Relaxed structures: TiN(001) on VC(001) (rock salt structure)

The metal film is strained to fit the substrate, and the learned potential PET-MAD placed it. DFT then relaxed the substrate's upper half and the film's two nearest planes, with the rest of the film rigid.

The substrate's slab alone (20 C and 20 V atoms), relaxed in r2SCAN+rVV10:
40
Lattice="2.9262 5.8524 0 -5.8524 2.9262 0 0 0 26.4673" pbc="T T F"
C -1.464 1.463 5.5
C -4.39 4.389 5.5
C -1.464 4.389 5.5
C 1.462 4.389 5.5
C -1.464 7.315 5.5
V 0 0 5.676
V -2.927 2.926 5.676
V 0 2.926 5.676
V -2.927 5.852 5.676
V 0 5.852 5.676
C 0 0 7.616
V -1.463 1.463 7.616
C -2.926 2.926 7.616
C 0 2.926 7.616
V -4.389 4.389 7.616
V -1.463 4.389 7.616
V 1.463 4.389 7.616
C -2.926 5.852 7.616
C 0 5.852 7.616
V -1.463 7.315 7.616
V 0.001 0.001 9.635
V -2.926 2.927 9.635
V 0.001 2.927 9.635
V -2.926 5.853 9.635
V 0.001 5.853 9.635
C -1.463 1.464 9.72
C -4.389 4.39 9.72
C -1.462 4.39 9.72
C 1.464 4.39 9.72
C -1.462 7.316 9.72
V -1.462 1.464 11.632
V -4.389 4.39 11.632
V -1.462 4.39 11.632
V 1.464 4.39 11.632
V -1.462 7.316 11.632
C 0.001 0.001 11.799
C -2.926 2.927 11.799
C 0.001 2.927 11.799
C -2.926 5.853 11.799
C 0.001 5.853 11.799

The strained film alone (20 N and 20 Ti atoms), relaxed in r2SCAN+rVV10:
40
Lattice="2.9262 5.8524 0 -5.8524 2.9262 0 0 0 26.4673" pbc="T T F"
N -1.233 3.029 13.944
N -5.33 3.614 13.944
N 1.108 4.785 13.944
N -2.989 5.37 13.944
N -0.648 7.126 13.944
Ti -1.526 0.981 14.112
Ti 0.815 2.736 14.112
Ti -3.281 3.322 14.112
Ti -0.94 5.077 14.112
Ti -2.696 7.418 14.112
N -1.526 0.981 16.127
N 0.815 2.737 16.127
Ti -1.233 3.029 16.131
N -3.281 3.322 16.127
Ti -5.33 3.615 16.131
Ti 1.108 4.785 16.131
N -0.94 5.078 16.127
Ti -2.989 5.37 16.131
Ti -0.648 7.126 16.131
N -2.696 7.419 16.127
Ti -1.526 0.98 18.272
Ti 0.815 2.736 18.272
N -1.234 3.029 18.272
Ti -3.282 3.321 18.272
N -5.331 3.614 18.272
N 1.107 4.784 18.272
Ti -0.941 5.077 18.272
N -2.99 5.369 18.272
N -0.649 7.125 18.272
Ti -2.697 7.418 18.272
N -1.526 0.98 20.385
N 0.815 2.736 20.385
Ti -1.234 3.028 20.385
N -3.282 3.321 20.385
Ti -5.331 3.614 20.385
Ti 1.107 4.784 20.385
N -0.941 5.077 20.385
Ti -2.99 5.369 20.385
Ti -0.649 7.125 20.385
N -2.697 7.418 20.385
